Relaxed structures from a DFT study of Zr on Mo's site at the 1/2⟨111⟩ screw dislocation in Mo (Im-3m)

They can include metastable forms and reference structures, such as a clean host or a free molecule. Learned potentials proposed many of the starting structures, and made any amorphous part.

The defect in the dipole's cell (Mo692Zr), relaxed in PBEsol with the first 510 atoms held:
693
Lattice="26.8772 -24.396 1.3538 26.8772 24.396 -1.3538 0 0 8.1315" pbc="T T T"
Mo 27.551 21.079 -1.038
Mo 14.741 12.197 -0.55
Mo 18.612 9.994 -0.378
Mo 18.611 14.401 -0.379
Mo 18.619 5.584 -0.28
Mo 22.465 7.778 -0.258
Mo 26.304 9.98 -0.275
Mo 22.466 12.197 -0.3
Mo 26.304 14.414 -0.275
Mo 22.464 16.616 -0.258
Mo 30.125 16.645 -0.294
Mo 30.104 3.303 -0.164
Mo 26.291 5.543 -0.197
Mo 26.291 18.851 -0.195
Mo 30.104 21.093 -0.162
Mo 18.591 1.157 -0.052
Mo 9.552 3.385 -0.087
Mo 22.445 3.35 -0.132
Mo 26.25 1.105 -0.048
Mo 26.25 23.29 -0.046
Mo 9.573 7.785 0.066
Mo 33.864 -3.379 0.217
Mo 18.54 -3.298 0.217
Mo 37.721 -1.165 0.218
Mo 14.756 -1.093 0.219
Mo 46.767 -3.369 0.291
Mo 13.46 5.582 0.335
Mo 13.452 9.99 0.295
Mo 42.921 -1.168 0.367
Mo 4.481 -1.073 0.375
Mo 50.574 -1.123 0.409
Mo 46.715 1.072 0.525
Mo 8.275 1.167 0.533
Mo 17.328 7.789 0.514
Mo 17.321 12.197 0.467
Mo 37.745 -9.991 0.606
Mo 37.737 -5.582 0.565
Mo 4.43 3.369 0.609
Mo 21.183 9.991 0.593
Mo 25.027 12.197 0.622
Mo 21.183 14.403 0.593
Mo 28.854 14.42 0.602
Mo 13.476 1.164 0.683
Mo 17.332 3.379 0.684
Mo 28.844 5.531 0.683
Mo 21.181 5.573 0.682
Mo 25.023 7.767 0.661
Mo 25.022 16.627 0.661
Mo 21.18 18.821 0.681
Mo 28.843 18.864 0.685
Mo 41.624 -7.786 0.834
Mo 10.882 -3.336 0.824
Mo 28.804 1.088 0.845
Mo 24.998 3.333 0.777
Mo 8.274 5.585 0.841
Mo 24.997 21.062 0.779
Mo 24.946 -1.106 0.948
Mo 21.143 1.14 0.86
Mo 28.752 -3.35 1.032
Mo 41.644 -3.385 0.987
Mo 32.605 -1.158 0.952
Mo 17.288 -1.068 1.019
Mo 24.905 -18.852 1.096
Mo 45.495 -5.585 1.072
Mo 24.905 -5.544 1.097
Mo 21.092 -3.304 1.065
Mo 12.16 3.405 1.129
Mo 12.16 7.783 1.13
Mo 32.578 -18.811 1.182
Mo 28.732 -16.617 1.158
Mo 24.893 -14.415 1.175
Mo 28.731 -12.198 1.2
Mo 24.893 -9.98 1.175
Mo 21.071 -7.75 1.196
Mo 28.732 -7.779 1.159
Mo 32.578 -5.584 1.18
Mo 49.321 -3.351 1.222
Mo 7.031 -1.067 1.238
Mo 32.585 -14.402 1.279
Mo 32.585 -9.994 1.279
Mo 36.428 -3.385 1.264
Mo 45.468 -1.158 1.301
Mo 16.033 9.992 1.327
Mo 16.033 14.403 1.326
Mo 36.455 -12.198 1.45
Mo 36.449 -7.785 1.418
Mo 13.438 -3.337 1.432
Mo 3.176 1.141 1.397
Mo 49.269 1.088 1.41
Mo 16.046 5.584 1.418
Mo 19.9 7.787 1.502
Mo 23.747 9.985 1.53
Mo 19.897 12.197 1.456
Mo 27.58 12.197 1.513
Mo 23.747 14.409 1.53
Mo 19.899 16.607 1.502
Mo 31.394 18.871 1.538
Mo 40.328 -9.991 1.648
Mo 10.846 1.166 1.581
Mo 6.988 3.379 1.576
Mo 19.891 3.368 1.649
Mo 23.737 5.558 1.61
Mo 27.576 7.757 1.552
Mo 27.576 16.637 1.553
Mo 23.736 18.836 1.611
Mo 40.336 -5.583 1.687
Mo 31.358 1.073 1.729
Mo 16.045 1.166 1.726
Mo 27.551 3.316 1.671
Mo 27.551 21.079 1.672
Mo 27.5 -23.273 1.845
Mo 27.5 -1.123 1.845
Mo 23.697 1.122 1.766
Mo 23.645 -21.079 1.938
Mo 44.204 -7.79 1.866
Mo 23.645 -3.317 1.94
Mo 35.151 -1.167 1.885
Mo 19.838 -1.074 1.882
Mo 10.861 5.582 1.923
Mo 27.46 -18.837 2
Mo 27.46 -5.559 2.001
Mo 31.305 -3.369 1.962
Mo 44.208 -3.379 2.035
Mo 5.78 -3.297 2.04
Mo 40.35 -1.167 2.029
Mo 9.564 -1.092 2.039
Mo 23.621 -16.638 2.058
Mo 31.297 -16.608 2.109
Mo 27.449 -14.409 2.081
Mo 23.616 -12.198 2.098
Mo 27.449 -9.986 2.081
Mo 23.62 -7.758 2.059
Mo 31.297 -7.788 2.109
Mo 19.802 -5.525 2.075
Mo 15.989 -3.308 2.129
Mo 31.3 -12.198 2.155
Mo 35.15 -5.585 2.193
Mo 1.927 -1.089 2.201
Mo 48.02 -1.142 2.214
Mo 14.747 7.785 2.193
Mo 14.741 12.197 2.161
Mo 35.164 -14.403 2.285
Mo 35.163 -9.993 2.284
Mo 51.823 1.105 2.303
Mo 5.729 1.157 2.31
Mo 14.768 3.384 2.347
Mo 18.612 9.994 2.332
Mo 18.611 14.401 2.332
Mo 47.969 3.303 2.419
Mo 18.619 5.584 2.431
Mo 26.304 9.98 2.436
Mo 22.466 12.197 2.411
Mo 26.304 14.414 2.436
Mo 30.125 16.645 2.417
Mo 39.037 -12.198 2.483
Mo 39.036 -7.784 2.481
Mo 39.037 -3.406 2.482
Mo 12.159 -1.109 2.486
Mo 30.104 3.303 2.546
Mo 26.291 5.543 2.514
Mo 22.465 7.778 2.452
Mo 22.464 16.616 2.452
Mo 26.291 18.851 2.515
Mo 30.104 21.093 2.549
Mo 9.552 3.385 2.624
Mo 22.445 3.35 2.579
Mo 26.25 1.105 2.663
Mo 18.591 1.157 2.659
Mo 26.25 23.29 2.665
Mo 26.199 -21.062 2.832
Mo 42.922 -5.586 2.769
Mo 8.331 -3.307 2.838
Mo 26.198 -3.333 2.834
Mo 22.392 -1.089 2.766
Mo 30.053 -1.141 2.751
Mo 9.573 7.785 2.777
Mo 22.353 -18.865 2.926
Mo 30.016 -18.822 2.929
Mo 26.174 -16.628 2.949
Mo 26.174 -7.768 2.95
Mo 30.016 -5.574 2.929
Mo 22.352 -5.531 2.928
Mo 33.864 -3.379 2.928
Mo 18.54 -3.298 2.928
Mo 37.721 -1.165 2.929
Mo 14.756 -1.093 2.93
Mo 30.013 -14.404 3.018
Mo 26.17 -12.198 2.989
Mo 22.342 -9.975 3.01
Mo 30.013 -9.992 3.018
Mo 46.767 -3.369 3.001
Mo 13.46 5.582 3.046
Mo 13.452 9.99 3.005
Mo 33.869 -16.606 3.099
Mo 33.875 -12.198 3.144
Mo 33.869 -7.79 3.097
Mo 42.921 -1.168 3.078
Mo 4.481 -1.073 3.086
Mo 50.574 -1.123 3.12
Mo 46.715 1.072 3.236
Mo 8.275 1.167 3.243
Mo 17.328 7.789 3.224
Mo 17.321 12.197 3.178
Mo 37.745 -14.406 3.317
Mo 37.745 -9.991 3.316
Mo 37.737 -5.582 3.276
Mo 4.43 3.369 3.32
Mo 21.183 9.991 3.303
Mo 25.027 12.197 3.332
Mo 21.183 14.403 3.303
Mo 28.854 14.42 3.313
Mo 13.476 1.164 3.394
Mo 17.332 3.379 3.394
Mo 28.844 5.531 3.393
Mo 21.181 5.573 3.393
Mo 25.023 7.767 3.371
Mo 25.022 16.627 3.372
Mo 21.18 18.821 3.392
Mo 28.844 18.864 3.396
Mo 41.624 -7.786 3.545
Mo 10.882 -3.336 3.535
Mo 24.998 3.333 3.488
Mo 24.997 21.062 3.489
Mo 21.143 1.14 3.571
Mo 28.804 1.088 3.556
Mo 8.274 5.585 3.552
Mo 28.753 -21.045 3.743
Mo 28.752 -3.35 3.743
Mo 41.644 -3.385 3.697
Mo 32.605 -1.158 3.663
Mo 17.288 -1.068 3.73
Mo 24.946 -1.106 3.658
Mo 24.905 -18.852 3.806
Mo 45.495 -5.585 3.782
Mo 24.905 -5.544 3.808
Mo 21.092 -3.304 3.775
Mo 12.16 3.405 3.839
Mo 12.16 7.783 3.84
Mo 32.578 -18.811 3.893
Mo 28.732 -16.617 3.869
Mo 24.893 -14.415 3.885
Mo 28.731 -12.198 3.911
Mo 24.893 -9.98 3.886
Mo 21.071 -7.75 3.906
Mo 28.732 -7.779 3.869
Mo 32.578 -5.584 3.891
Mo 49.321 -3.351 3.932
Mo 7.031 -1.067 3.949
Mo 32.585 -14.402 3.989
Mo 32.585 -9.994 3.989
Mo 36.429 -3.385 3.975
Mo 45.468 -1.158 4.011
Mo 16.033 9.992 4.037
Mo 16.033 14.403 4.036
Mo 36.449 -7.785 4.129
Mo 13.438 -3.337 4.143
Mo 3.176 1.141 4.108
Mo 49.269 1.088 4.12
Mo 16.046 5.584 4.129
Mo 36.455 -12.198 4.161
Mo 19.9 7.787 4.213
Mo 23.747 9.985 4.24
Mo 19.897 12.197 4.166
Mo 27.58 12.197 4.223
Mo 23.747 14.409 4.24
Mo 19.899 16.607 4.212
Mo 31.394 18.871 4.248
Mo 10.846 1.166 4.292
Mo 6.988 3.379 4.286
Mo 23.737 5.558 4.321
Mo 27.576 7.757 4.262
Mo 27.576 16.637 4.264
Mo 23.736 18.836 4.321
Mo 40.328 -9.991 4.359
Mo 40.336 -5.583 4.398
Mo 31.358 1.073 4.439
Mo 16.045 1.166 4.437
Mo 27.551 3.316 4.381
Mo 19.891 3.368 4.359
Mo 27.551 21.079 4.383
Mo 23.697 1.122 4.476
Mo 27.5 -23.273 4.556
Mo 23.645 -21.079 4.649
Mo 44.204 -7.79 4.576
Mo 35.151 -1.167 4.596
Mo 19.838 -1.074 4.593
Mo 27.5 -1.123 4.556
Mo 10.861 5.582 4.634
Mo 27.46 -18.837 4.71
Mo 27.46 -5.559 4.711
Mo 31.305 -3.369 4.673
Mo 44.209 -3.379 4.746
Mo 23.645 -3.317 4.651
Mo 40.351 -1.167 4.739
Mo 9.564 -1.092 4.749
Mo 23.621 -16.638 4.768
Mo 31.297 -16.608 4.82
Mo 27.449 -14.409 4.792
Mo 23.616 -12.198 4.809
Mo 27.449 -9.986 4.792
Mo 23.62 -7.758 4.77
Mo 31.297 -7.788 4.819
Mo 19.802 -5.525 4.785
Mo 5.78 -3.298 4.751
Mo 15.989 -3.308 4.839
Mo 31.3 -12.198 4.865
Mo 35.15 -5.585 4.903
Mo 1.927 -1.089 4.911
Mo 48.02 -1.142 4.924
Mo 14.747 7.785 4.903
Mo 14.741 12.197 4.871
Mo 35.164 -14.403 4.996
Mo 35.163 -9.993 4.995
Mo 51.823 1.105 5.013
Mo 5.729 1.157 5.021
Mo 18.612 9.994 5.043
Mo 18.611 14.401 5.042
Mo 47.969 3.303 5.129
Mo 14.768 3.384 5.058
Mo 18.619 5.584 5.141
Mo 26.304 9.98 5.146
Mo 22.466 12.197 5.121
Mo 26.304 14.414 5.146
Mo 30.125 16.645 5.127
Mo 39.037 -12.198 5.193
Mo 39.036 -7.784 5.192
Mo 39.037 -3.406 5.193
Mo 12.159 -1.109 5.196
Mo 26.291 5.543 5.224
Mo 22.465 7.778 5.163
Mo 22.464 16.616 5.163
Mo 26.291 18.851 5.226
Mo 30.104 3.303 5.257
Mo 9.552 3.385 5.334
Mo 22.445 3.35 5.289
Mo 30.104 21.093 5.259
Mo 26.25 1.105 5.373
Mo 18.591 1.157 5.369
Mo 26.25 23.29 5.375
Mo 26.199 -21.062 5.543
Mo 42.922 -5.586 5.48
Mo 8.331 -3.307 5.549
Mo 26.198 -3.333 5.544
Mo 22.392 -1.089 5.476
Mo 30.053 -1.141 5.462
Mo 9.573 7.785 5.487
Mo 22.353 -18.865 5.636
Mo 30.016 -18.822 5.64
Mo 30.016 -5.574 5.639
Mo 22.352 -5.531 5.639
Mo 33.864 -3.379 5.638
Mo 18.54 -3.298 5.638
Mo 37.721 -1.164 5.639
Mo 14.756 -1.093 5.64
Mo 26.174 -16.628 5.66
Mo 30.013 -14.404 5.729
Mo 26.17 -12.198 5.7
Mo 22.342 -9.975 5.72
Mo 30.013 -9.992 5.729
Mo 26.174 -7.768 5.661
Mo 46.767 -3.369 5.712
Mo 13.452 9.99 5.716
Mo 33.869 -16.606 5.809
Mo 33.869 -7.79 5.808
Mo 42.921 -1.168 5.788
Mo 4.481 -1.073 5.796
Mo 50.574 -1.123 5.83
Mo 13.46 5.582 5.756
Mo 33.875 -12.198 5.854
Mo 46.715 1.072 5.946
Mo 17.328 7.789 5.935
Mo 17.321 12.197 5.888
Mo 37.745 -14.406 6.027
Mo 37.745 -9.991 6.027
Mo 37.737 -5.582 5.986
Mo 8.275 1.167 5.954
Mo 4.43 3.369 6.03
Mo 21.183 9.991 6.014
Mo 25.027 12.197 6.043
Mo 21.183 14.403 6.014
Mo 28.854 14.42 6.024
Mo 13.476 1.164 6.105
Mo 17.332 3.379 6.105
Mo 28.844 5.531 6.104
Mo 21.181 5.573 6.103
Mo 25.023 7.767 6.082
Mo 25.022 16.627 6.083
Mo 21.18 18.821 6.103
Mo 28.844 18.864 6.107
Mo 10.882 -3.336 6.245
Mo 24.998 3.333 6.198
Mo 24.997 21.062 6.2
Mo 41.624 -7.786 6.255
Mo 21.143 1.14 6.281
Mo 28.804 1.088 6.266
Mo 8.274 5.585 6.262
Mo 41.644 -3.385 6.408
Mo 32.605 -1.158 6.374
Mo 17.288 -1.068 6.44
Mo 24.946 -1.106 6.369
Mo 28.753 -21.045 6.454
Mo 24.905 -18.852 6.517
Mo 45.495 -5.585 6.493
Mo 24.905 -5.544 6.518
Mo 28.752 -3.35 6.453
Mo 21.092 -3.304 6.486
Mo 32.578 -18.811 6.603
Mo 28.732 -16.617 6.579
Mo 24.893 -14.415 6.596
Mo 28.731 -12.198 6.621
Mo 24.893 -9.98 6.596
Mo 21.071 -7.75 6.617
Mo 28.732 -7.779 6.58
Mo 32.578 -5.584 6.601
Mo 49.321 -3.351 6.643
Mo 12.16 3.405 6.55
Mo 12.16 7.783 6.551
Mo 32.585 -14.402 6.7
Mo 32.585 -9.994 6.7
Mo 36.428 -3.385 6.685
Mo 45.468 -1.158 6.722
Mo 7.031 -1.067 6.659
Mo 16.033 9.992 6.748
Mo 16.033 14.403 6.747
Mo 36.449 -7.785 6.839
Mo 3.176 1.141 6.819
Mo 49.269 1.088 6.83
Mo 16.046 5.584 6.839
Mo 36.455 -12.198 6.871
Mo 13.438 -3.337 6.854
Mo 19.9 7.787 6.924
Mo 19.897 12.197 6.877
Mo 27.58 12.197 6.934
Mo 19.899 16.607 6.923
Mo 10.846 1.166 7.003
Mo 6.988 3.379 6.997
Mo 23.737 5.558 7.032
Mo 27.576 7.757 6.973
Mo 23.747 9.985 6.951
Mo 23.747 14.409 6.951
Mo 27.576 16.637 6.974
Mo 23.736 18.836 7.032
Mo 31.394 18.871 6.959
Mo 40.328 -9.991 7.069
Mo 40.336 -5.583 7.108
Mo 31.358 1.073 7.149
Mo 16.045 1.166 7.148
Mo 27.551 3.316 7.092
Mo 19.891 3.368 7.07
Mo 23.697 1.122 7.187
Mo 27.5 -23.273 7.266
Mo 44.204 -7.79 7.287
Mo 35.152 -1.167 7.306
Mo 19.838 -1.074 7.304
Mo 27.5 -1.123 7.266
Mo 10.861 5.582 7.345
Mo 23.645 -21.079 7.359
Mo 27.46 -18.837 7.421
Mo 27.46 -5.559 7.421
Mo 31.305 -3.369 7.383
Mo 23.645 -3.317 7.361
Mo 40.351 -1.167 7.449
Mo 23.621 -16.638 7.479
Mo 31.297 -16.608 7.53
Mo 27.449 -14.409 7.502
Mo 23.616 -12.198 7.519
Mo 27.449 -9.986 7.502
Mo 23.62 -7.758 7.48
Mo 31.297 -7.788 7.529
Mo 19.802 -5.525 7.496
Mo 44.209 -3.379 7.457
Mo 5.78 -3.297 7.462
Mo 15.989 -3.308 7.55
Mo 9.564 -1.092 7.46
Mo 31.3 -12.198 7.575
Mo 35.15 -5.585 7.614
Mo 1.927 -1.089 7.622
Mo 48.02 -1.142 7.634
Mo 14.747 7.785 7.614
Mo 35.164 -14.403 7.705
Mo 35.163 -9.993 7.705
Mo 51.823 1.105 7.724
Mo 5.729 1.157 7.732
Mo 47.969 3.303 7.84
Mo 14.768 3.384 7.769
Mo 39.037 -12.198 7.903
Mo 39.036 -7.784 7.902
Mo 39.037 -3.406 7.904
Mo 12.159 -1.109 7.907
Mo 42.922 -5.586 8.191
Mo 22.392 -1.089 8.187
Mo 30.053 -1.141 8.172
Mo 26.199 -21.062 8.253
Mo 22.353 -18.865 8.346
Mo 30.016 -5.574 8.349
Mo 22.352 -5.531 8.349
Mo 8.33 -3.307 8.26
Mo 26.198 -3.333 8.254
Mo 30.016 -18.822 8.35
Mo 26.174 -16.628 8.37
Mo 30.013 -14.404 8.439
Mo 26.17 -12.198 8.41
Mo 22.342 -9.975 8.43
Mo 30.013 -9.992 8.439
Mo 26.174 -7.768 8.371
Mo 33.869 -16.606 8.519
Mo 33.869 -7.79 8.518
Mo 33.875 -12.198 8.564
Mo 37.745 -14.406 8.737
Mo 28.753 -21.045 9.164
Mo 37.738 12.234 -0.598
Mo 33.933 9.976 -0.437
Mo 33.942 14.421 -0.444
Mo 30.123 7.75 -0.294
Mo 30.125 12.198 -0.336
Mo 44.134 5.523 -0.096
Mo 40.317 3.328 0.077
Mo 40.316 7.75 0.162
Mo 36.49 14.415 0.345
Mo 36.491 5.543 0.404
Mo 36.472 9.981 0.364
Mo 14.708 -5.543 0.492
Mo 32.667 7.748 0.539
Mo 32.667 12.199 0.497
Mo 32.67 16.648 0.538
Mo 14.713 -9.972 0.557
Mo 28.853 9.975 0.602
Mo 10.886 -7.766 0.748
Mo 36.44 1.089 0.682
Mo 32.655 3.295 0.683
Mo 46.682 5.524 0.719
Mo 42.869 3.302 0.773
Mo 42.862 7.748 0.923
Mo 7.065 -5.525 0.996
Mo 39.038 1.105 1.125
Mo 39.04 5.54 1.133
Mo 21.074 -16.647 1.193
Mo 21.071 -12.197 1.236
Mo 39.03 9.986 1.178
Mo 17.255 -14.42 1.339
Mo 17.256 -9.974 1.345
Mo 17.254 -5.527 1.259
Mo 35.205 7.754 1.342
Mo 35.204 12.2 1.309
Mo 35.214 16.644 1.335
Mo 31.395 9.973 1.45
Mo 31.399 14.423 1.45
Mo 13.44 -12.18 1.53
Mo 13.434 -7.764 1.507
Mo 35.204 3.301 1.482
Mo 31.393 5.523 1.537
Mo 41.635 1.087 1.57
Mo 45.42 3.294 1.57
Mo 9.613 -5.541 1.762
Mo 41.587 5.533 1.852
Mo 41.598 9.98 1.905
Mo 37.756 7.757 2.11
Mo 37.755 12.211 2.096
Mo 19.805 -14.423 2.161
Mo 19.798 -9.973 2.163
Mo 37.757 3.33 2.175
Mo 15.987 -12.19 2.311
Mo 15.982 -7.754 2.277
Mo 33.942 5.524 2.349
Mo 33.936 9.976 2.273
Mo 33.942 14.423 2.264
Mo 44.167 1.065 2.373
Mo 30.122 7.749 2.416
Mo 30.125 12.199 2.374
Mo 12.163 -9.973 2.487
Mo 12.16 -5.553 2.483
Mo 33.907 1.065 2.592
Mo 44.132 5.524 2.617
Mo 40.317 3.33 2.79
Mo 40.318 7.756 2.857
Mo 22.344 -14.42 3.007
Mo 18.53 -16.647 3.069
Mo 18.529 -12.198 3.113
Mo 18.527 -7.748 3.073
Mo 36.486 5.534 3.115
Mo 36.476 9.981 3.063
Mo 36.485 14.424 3.055
Mo 14.708 -5.541 3.202
Mo 32.667 12.197 3.209
Mo 32.669 16.648 3.25
Mo 14.712 -9.973 3.267
Mo 32.667 7.75 3.251
Mo 28.853 9.975 3.313
Mo 36.439 1.087 3.394
Mo 32.654 3.295 3.395
Mo 46.682 5.524 3.428
Mo 10.885 -7.765 3.456
Mo 42.869 3.301 3.483
Mo 42.869 7.754 3.625
Mo 7.065 -5.526 3.706
Mo 39.038 1.105 3.834
Mo 39.033 5.54 3.834
Mo 39.044 9.986 3.789
Mo 21.075 -16.647 3.904
Mo 21.072 -12.197 3.948
Mo 17.261 -14.42 4.048
Mo 17.254 -5.526 3.97
Mo 35.211 7.748 4.044
Mo 35.209 12.207 4.011
Mo 35.214 16.643 4.045
Mo 17.254 -9.974 4.058
Mo 13.442 -12.185 4.226
Mo 13.435 -7.766 4.22
Mo 35.205 3.302 4.192
Mo 31.393 5.524 4.247
Mo 31.392 9.973 4.159
Mo 31.399 14.423 4.16
Mo 41.634 1.088 4.282
Mo 45.419 3.295 4.281
Mo 9.613 -5.54 4.474
Mo 41.582 5.543 4.563
Mo 41.602 9.981 4.603
Mo 37.758 7.751 4.805
Mo 37.756 12.215 4.792
Mo 19.802 -14.423 4.871
Mo 19.798 -9.972 4.872
Mo 37.758 3.329 4.888
Mo 15.993 -12.196 5.012
Mo 15.983 -7.752 4.987
Mo 33.942 9.976 4.982
Mo 33.94 14.423 4.977
Mo 44.167 1.064 5.083
Mo 33.94 5.523 5.061
Mo 30.123 7.749 5.127
Mo 30.125 12.198 5.085
Mo 12.156 -9.973 5.188
Mo 12.161 -5.553 5.193
Mo 33.907 1.065 5.303
Mo 44.133 5.525 5.325
Mo 40.315 3.331 5.498
Mo 40.335 7.733 5.549
Mo 22.344 -14.42 5.718
Mo 18.53 -16.648 5.781
Mo 18.53 -12.197 5.825
Mo 18.526 -7.749 5.785
Mo 36.485 5.532 5.825
Mo 36.44 9.981 5.762
Mo 36.484 14.425 5.765
Mo 14.707 -5.542 5.914
Mo 32.669 12.198 5.918
Mo 14.706 -9.982 5.977
Mo 32.668 7.748 5.96
Mo 28.851 9.975 6.023
Mo 32.67 16.648 5.96
Mo 36.439 1.09 6.104
Mo 32.655 3.295 6.105
Mo 46.682 5.523 6.139
Mo 10.885 -7.764 6.169
Mo 42.867 3.305 6.193
Mo 42.867 7.752 6.34
Mo 7.066 -5.527 6.418
Mo 39.038 1.104 6.546
Mo 39.037 5.542 6.549
Zr 39.037 9.984 6.55
Mo 21.074 -16.646 6.614
Mo 21.071 -12.198 6.658
Mo 17.255 -5.526 6.681
Mo 35.206 12.203 6.726
Mo 17.264 -14.42 6.758
Mo 17.255 -9.975 6.766
Mo 35.207 7.752 6.759
Mo 35.216 16.639 6.757
Mo 13.458 -12.162 6.92
Mo 13.433 -7.767 6.928
Mo 35.207 3.306 6.903
Mo 31.397 9.973 6.87
Mo 31.398 14.423 6.871
Mo 41.635 1.088 6.992
Mo 45.419 3.295 6.991
Mo 31.392 5.523 6.958
Mo 9.612 -5.542 7.184
Mo 41.589 5.532 7.273
Mo 41.634 9.98 7.337
Mo 37.739 7.733 7.549
Mo 19.799 -14.423 7.582
Mo 19.799 -9.972 7.583
Mo 37.759 3.332 7.598
Mo 15.991 -12.193 7.727
Mo 15.981 -7.757 7.697
Mo 44.166 1.065 7.793
Mo 33.941 5.525 7.772
Mo 12.159 -9.975 7.904
Mo 12.16 -5.552 7.904
Mo 33.907 1.064 8.013
Mo 22.346 -14.42 8.429
Mo 18.528 -16.648 8.492
Mo 18.528 -12.197 8.535
Mo 18.526 -7.749 8.494
